Relaxed structures from a DFT study of the reaction SiHCl(g) → SiHCl* (addition to dangling bonds; the Si atom bridges the two sites) at two neighbouring top atoms (bare Si and bare Si) on otherwise H-covered 4H-SiC(0001)

They can include metastable forms and reference structures, such as a clean host or a free molecule. Learned potentials proposed many of the starting structures, and made any amorphous part.

A slab (C48H22Si48), relaxed in r2SCAN+rVV10 with the first 36 atoms held:
118
Lattice="10.6518 0 0 -5.3259 9.2247 0 0 0 22.5" pbc="T T F"
H 1.775 0 6
H 7.101 0 6
H -0.888 1.538 6
H 4.438 1.538 6
H 1.775 3.075 6
H 7.101 3.075 6
H -0.888 4.612 6
H 4.438 4.612 6
H -3.551 6.15 6
H 1.775 6.15 6
H -0.888 7.687 6
H 4.438 7.687 6
C 1.775 0 7.08
C 7.101 0 7.08
C -0.888 1.538 7.08
C 4.438 1.538 7.08
C 1.775 3.075 7.08
C 7.101 3.075 7.08
C -0.888 4.612 7.08
C 4.438 4.612 7.08
C -3.551 6.15 7.08
C 1.775 6.15 7.08
C -0.888 7.687 7.08
C 4.438 7.687 7.08
Si 3.551 0 7.707
Si 8.877 0 7.707
Si 0.888 1.538 7.707
Si 6.213 1.538 7.707
Si -1.775 3.075 7.707
Si 3.551 3.075 7.707
Si 0.888 4.612 7.707
Si 6.213 4.612 7.707
Si -1.775 6.15 7.707
Si 3.551 6.15 7.707
Si -4.438 7.687 7.707
Si 0.888 7.687 7.707
C 3.551 -0.001 9.589
C 8.878 0.001 9.59
C 0.888 1.537 9.59
C 6.214 1.537 9.588
C 3.551 3.074 9.59
C 8.875 3.074 9.588
C 0.886 4.612 9.59
C 6.214 4.612 9.587
C -1.776 6.15 9.588
C 3.549 6.151 9.587
C -4.439 7.688 9.59
C 0.889 7.688 9.588
Si 0.001 0.001 10.228
Si 5.326 -0.001 10.226
Si 2.664 1.533 10.224
Si 7.989 1.536 10.225
Si -0.003 3.073 10.221
Si 5.329 3.075 10.218
Si -2.663 4.613 10.223
Si 2.664 4.614 10.217
Si 5.325 6.149 10.222
Si -0.002 6.153 10.218
Si -2.663 7.688 10.227
Si 2.664 7.689 10.224
C 0.002 0.003 12.124
C 2.67 1.534 12.119
C 7.989 1.537 12.116
C -0.003 3.071 12.111
C 5.333 3.074 12.111
C -2.663 4.613 12.113
C 2.662 4.613 12.11
C 5.324 6.148 12.102
C -0.004 6.158 12.11
C -2.663 7.687 12.113
C 2.666 7.689 12.115
C 0 9.223 12.111
Si 0.901 1.53 12.749
Si 6.214 1.53 12.743
Si 3.56 3.074 12.712
Si 8.873 3.075 12.742
Si 0.878 4.62 12.706
Si 6.213 4.618 12.74
Si -1.781 6.154 12.747
Si 3.557 6.154 12.738
Si 0.89 7.693 12.742
Si 8.88 0.002 12.752
Si -4.434 7.686 12.755
Si -1.779 9.215 12.767
C 8.885 0.003 14.639
C 6.211 1.535 14.626
C 3.561 3.074 14.637
C 8.874 3.073 14.627
C 0.874 4.635 14.628
C 6.211 4.608 14.622
C -1.778 6.151 14.631
C 3.551 6.151 14.621
C 0.891 7.686 14.625
C 6.209 7.671 14.606
C -1.776 9.215 14.632
C 0.897 1.526 14.68
Si 1.761 3.074 14.906
Si 7.104 -0.001 15.248
Si 7.094 3.073 15.243
Si -0.912 4.613 15.25
Si 4.446 4.63 15.246
Si 1.788 6.169 15.245
Si 7.089 6.158 15.246
Si 4.438 1.501 15.256
Si 9.757 1.542 15.276
Si -0.89 7.694 15.256
Si 4.46 7.686 15.252
Si -3.555 9.173 15.441
H 7.094 -0.001 16.739
H 4.455 1.542 16.743
H 7.098 3.076 16.734
H -0.881 4.608 16.739
H 4.44 4.616 16.736
H 1.778 6.145 16.735
H 7.088 6.145 16.736
H -0.87 7.679 16.746
H 4.449 7.668 16.741
H 9.739 1.563 16.762

A slab (C48H22Si48), relaxed in r2SCAN+rVV10 with the first 36 atoms held:
118
Lattice="10.6518 0 0 -5.3259 9.2247 0 0 0 22.5" pbc="T T F"
H 1.775 0 6
H 7.101 0 6
H -0.888 1.538 6
H 4.438 1.538 6
H 1.775 3.075 6
H 7.101 3.075 6
H -0.888 4.612 6
H 4.438 4.612 6
H -3.551 6.15 6
H 1.775 6.15 6
H -0.888 7.687 6
H 4.438 7.687 6
C 1.775 0 7.08
C 7.101 0 7.08
C -0.888 1.538 7.08
C 4.438 1.538 7.08
C 1.775 3.075 7.08
C 7.101 3.075 7.08
C -0.888 4.612 7.08
C 4.438 4.612 7.08
C -3.551 6.15 7.08
C 1.775 6.15 7.08
C -0.888 7.687 7.08
C 4.438 7.687 7.08
Si 3.551 0 7.707
Si 8.877 0 7.707
Si 0.888 1.538 7.707
Si 6.213 1.538 7.707
Si -1.775 3.075 7.707
Si 3.551 3.075 7.707
Si 0.888 4.612 7.707
Si 6.213 4.612 7.707
Si -1.775 6.15 7.707
Si 3.551 6.15 7.707
Si -4.438 7.687 7.707
Si 0.888 7.687 7.707
C 3.551 0 9.589
C 8.876 0 9.589
C 0.888 1.537 9.589
C 6.214 1.537 9.588
C -1.775 3.075 9.589
C 3.551 3.075 9.589
C 0.888 4.613 9.589
C 6.214 4.612 9.588
C -1.776 6.15 9.589
C 3.55 6.15 9.589
C -4.438 7.687 9.589
C 0.888 7.687 9.588
Si 0 -0.001 10.222
Si 5.327 0 10.222
Si 2.663 1.537 10.223
Si 7.989 1.537 10.223
Si -0.001 3.076 10.222
Si 5.327 3.075 10.222
Si -2.663 4.612 10.223
Si 2.663 4.612 10.223
Si 5.325 6.149 10.222
Si 0 6.151 10.222
Si -2.663 7.687 10.223
Si 2.663 7.687 10.223
C 5.327 0 12.111
C 2.663 1.537 12.115
C 7.99 1.537 12.113
C -0.001 3.076 12.112
C 5.327 3.075 12.111
C -2.663 4.613 12.113
C 2.663 4.612 12.114
C 5.325 6.148 12.111
C -0.001 6.152 12.111
C -2.663 7.688 12.114
C 2.663 7.687 12.113
C 5.325 9.223 12.112
Si 3.551 0 12.74
Si 8.876 0 12.742
Si 0.888 1.537 12.737
Si 6.214 1.537 12.741
Si -1.775 3.075 12.742
Si 3.551 3.075 12.74
Si 0.887 4.613 12.738
Si 6.213 4.612 12.74
Si -1.775 6.15 12.742
Si 3.551 6.15 12.742
Si -4.439 7.687 12.738
Si 0.888 7.688 12.741
C 3.559 0 14.627
C 8.877 0 14.627
C 0.88 1.538 14.627
C 6.215 1.538 14.625
C -1.775 3.075 14.627
C 3.559 3.075 14.628
C 0.883 4.621 14.626
C 6.214 4.612 14.625
C 3.55 6.149 14.627
C -1.776 6.151 14.627
C 0.888 7.688 14.625
C 6.209 7.679 14.624
Si 7.101 0 15.244
Si 1.775 3.079 15.224
Si 7.101 3.075 15.244
Si -0.891 4.613 15.248
Si 4.441 4.615 15.248
Si 7.101 6.147 15.247
Si 1.776 6.153 15.247
Si -0.885 7.685 15.248
Si 4.436 7.686 15.248
Si -3.55 9.221 15.222
Si 4.443 1.537 15.252
Si 9.759 1.537 15.252
H 7.1 0 16.735
H 4.446 1.537 16.741
H 9.759 1.538 16.742
H 7.1 3.075 16.735
H -0.891 4.614 16.739
H 4.443 4.615 16.739
H 7.099 6.147 16.738
H 1.775 6.155 16.738
H -0.883 7.685 16.739
H 4.437 7.686 16.739

A slab (C48H22Si48), relaxed in r2SCAN+rVV10 with the first 36 atoms held:
118
Lattice="10.6518 0 0 -5.3259 9.2247 0 0 0 27.5" pbc="T T F"
H 1.775 0 6
H 7.101 0 6
H -0.888 1.538 6
H 4.438 1.538 6
H 1.775 3.075 6
H 7.101 3.075 6
H -0.888 4.612 6
H 4.438 4.612 6
H -3.551 6.15 6
H 1.775 6.15 6
H -0.888 7.687 6
H 4.438 7.687 6
C 1.775 0 7.08
C 7.101 0 7.08
C -0.888 1.538 7.08
C 4.438 1.538 7.08
C 1.775 3.075 7.08
C 7.101 3.075 7.08
C -0.888 4.612 7.08
C 4.438 4.612 7.08
C -3.551 6.15 7.08
C 1.775 6.15 7.08
C -0.888 7.687 7.08
C 4.438 7.687 7.08
Si 3.551 0 7.707
Si 8.877 0 7.707
Si 0.888 1.538 7.707
Si 6.213 1.538 7.707
Si -1.775 3.075 7.707
Si 3.551 3.075 7.707
Si 0.888 4.612 7.707
Si 6.213 4.612 7.707
Si -1.775 6.15 7.707
Si 3.551 6.15 7.707
Si -4.438 7.687 7.707
Si 0.888 7.687 7.707
C 3.551 -0.001 9.589
C 8.878 0.001 9.59
C 0.888 1.538 9.59
C 6.214 1.537 9.588
C 3.551 3.074 9.59
C 8.875 3.074 9.588
C 0.886 4.612 9.59
C 6.215 4.612 9.587
C -1.776 6.15 9.588
C 3.549 6.151 9.587
C -4.439 7.688 9.59
C 0.889 7.688 9.588
Si 0.001 0.001 10.228
Si 5.326 0 10.226
Si 2.664 1.533 10.224
Si 7.989 1.536 10.225
Si -0.003 3.073 10.221
Si 5.329 3.075 10.218
Si -2.663 4.613 10.223
Si 2.664 4.614 10.217
Si 5.325 6.149 10.222
Si -0.002 6.153 10.218
Si -2.663 7.688 10.227
Si 2.664 7.689 10.225
C 0.002 0.003 12.124
C 2.67 1.534 12.119
C 7.989 1.537 12.116
C -0.003 3.071 12.111
C 5.333 3.074 12.111
C -2.663 4.613 12.113
C 2.662 4.613 12.11
C 5.324 6.148 12.102
C -0.004 6.158 12.11
C -2.663 7.687 12.113
C 2.666 7.69 12.115
C 0 9.223 12.111
Si 0.901 1.531 12.749
Si 6.214 1.531 12.743
Si 3.56 3.074 12.712
Si 8.873 3.075 12.742
Si 0.878 4.62 12.706
Si 6.213 4.618 12.74
Si -1.781 6.154 12.747
Si 3.557 6.154 12.738
Si 0.89 7.693 12.742
Si 8.88 0.002 12.752
Si -4.434 7.686 12.755
Si -1.779 9.215 12.767
C 8.885 0.003 14.639
C 6.211 1.535 14.626
C 3.561 3.074 14.637
C 8.874 3.073 14.627
C 0.874 4.635 14.628
C 6.211 4.608 14.622
C -1.778 6.151 14.631
C 3.551 6.151 14.621
C 0.891 7.686 14.625
C 6.209 7.671 14.606
C -1.776 9.215 14.632
C 0.897 1.526 14.68
Si 1.761 3.075 14.906
Si 7.104 0 15.248
Si 7.094 3.073 15.243
Si -0.912 4.613 15.25
Si 4.446 4.63 15.246
Si 1.788 6.169 15.245
Si 7.089 6.158 15.246
Si 4.438 1.501 15.256
Si 9.757 1.543 15.276
Si -0.89 7.694 15.256
Si 4.46 7.686 15.252
Si -3.555 9.173 15.441
H 7.094 -0.001 16.739
H 4.455 1.542 16.743
H 7.098 3.076 16.734
H -0.881 4.608 16.739
H 4.44 4.616 16.736
H 1.778 6.145 16.735
H 7.088 6.145 16.736
H -0.87 7.679 16.746
H 4.449 7.668 16.741
H 9.739 1.563 16.763

A slab (C48H22Si48), relaxed in r2SCAN+rVV10 with the first 36 atoms held:
118
Lattice="10.6518 0 0 -5.3259 9.2247 0 0 0 27.5" pbc="T T F"
H 1.775 0 6
H 7.101 0 6
H -0.888 1.538 6
H 4.438 1.538 6
H 1.775 3.075 6
H 7.101 3.075 6
H -0.888 4.612 6
H 4.438 4.612 6
H -3.551 6.15 6
H 1.775 6.15 6
H -0.888 7.687 6
H 4.438 7.687 6
C 1.775 0 7.08
C 7.101 0 7.08
C -0.888 1.538 7.08
C 4.438 1.538 7.08
C 1.775 3.075 7.08
C 7.101 3.075 7.08
C -0.888 4.612 7.08
C 4.438 4.612 7.08
C -3.551 6.15 7.08
C 1.775 6.15 7.08
C -0.888 7.687 7.08
C 4.438 7.687 7.08
Si 3.551 0 7.707
Si 8.877 0 7.707
Si 0.888 1.538 7.707
Si 6.213 1.538 7.707
Si -1.775 3.075 7.707
Si 3.551 3.075 7.707
Si 0.888 4.612 7.707
Si 6.213 4.612 7.707
Si -1.775 6.15 7.707
Si 3.551 6.15 7.707
Si -4.438 7.687 7.707
Si 0.888 7.687 7.707
C 3.551 0 9.589
C 8.876 0 9.589
C 0.888 1.537 9.589
C 6.214 1.537 9.588
C -1.775 3.075 9.589
C 3.551 3.075 9.589
C 0.888 4.613 9.589
C 6.214 4.612 9.588
C -1.776 6.15 9.589
C 3.55 6.15 9.589
C -4.438 7.687 9.589
C 0.888 7.687 9.588
Si -0.001 -0.001 10.222
Si 5.327 0 10.222
Si 2.663 1.537 10.223
Si 7.989 1.537 10.223
Si -0.001 3.076 10.222
Si 5.327 3.075 10.222
Si -2.663 4.612 10.223
Si 2.663 4.612 10.223
Si 5.325 6.149 10.222
Si 0 6.151 10.222
Si -2.663 7.687 10.223
Si 2.663 7.687 10.223
C 5.327 0 12.111
C 2.663 1.537 12.115
C 7.99 1.537 12.113
C -0.001 3.076 12.112
C 5.327 3.075 12.111
C -2.663 4.613 12.113
C 2.663 4.612 12.114
C 5.325 6.148 12.111
C -0.001 6.152 12.111
C -2.663 7.688 12.114
C 2.663 7.687 12.113
C 5.325 9.223 12.112
Si 3.551 0 12.74
Si 8.876 0 12.742
Si 0.888 1.538 12.737
Si 6.214 1.537 12.741
Si -1.775 3.075 12.742
Si 3.551 3.075 12.74
Si 0.887 4.613 12.738
Si 6.214 4.612 12.741
Si -1.775 6.15 12.742
Si 3.551 6.15 12.742
Si -4.439 7.687 12.738
Si 0.888 7.687 12.741
C 3.559 0 14.628
C 8.877 0 14.627
C 0.88 1.537 14.626
C 6.215 1.538 14.625
C -1.775 3.075 14.627
C 3.559 3.075 14.627
C 0.883 4.621 14.625
C 6.214 4.612 14.625
C 3.55 6.149 14.627
C -1.776 6.151 14.627
C 0.888 7.688 14.625
C 6.209 7.679 14.625
Si 7.101 0 15.244
Si 1.775 3.079 15.222
Si 7.101 3.075 15.244
Si -0.89 4.613 15.248
Si 4.441 4.614 15.248
Si 7.101 6.147 15.247
Si 1.776 6.153 15.247
Si -0.885 7.685 15.249
Si 4.436 7.686 15.248
Si -3.55 9.221 15.222
Si 4.443 1.538 15.251
Si 9.76 1.538 15.252
H 7.1 0 16.735
H 4.446 1.538 16.741
H 9.76 1.538 16.742
H 7.1 3.075 16.735
H -0.889 4.614 16.739
H 4.443 4.614 16.739
H 7.1 6.147 16.738
H 1.774 6.153 16.738
H -0.883 7.685 16.739
H 4.437 7.686 16.739
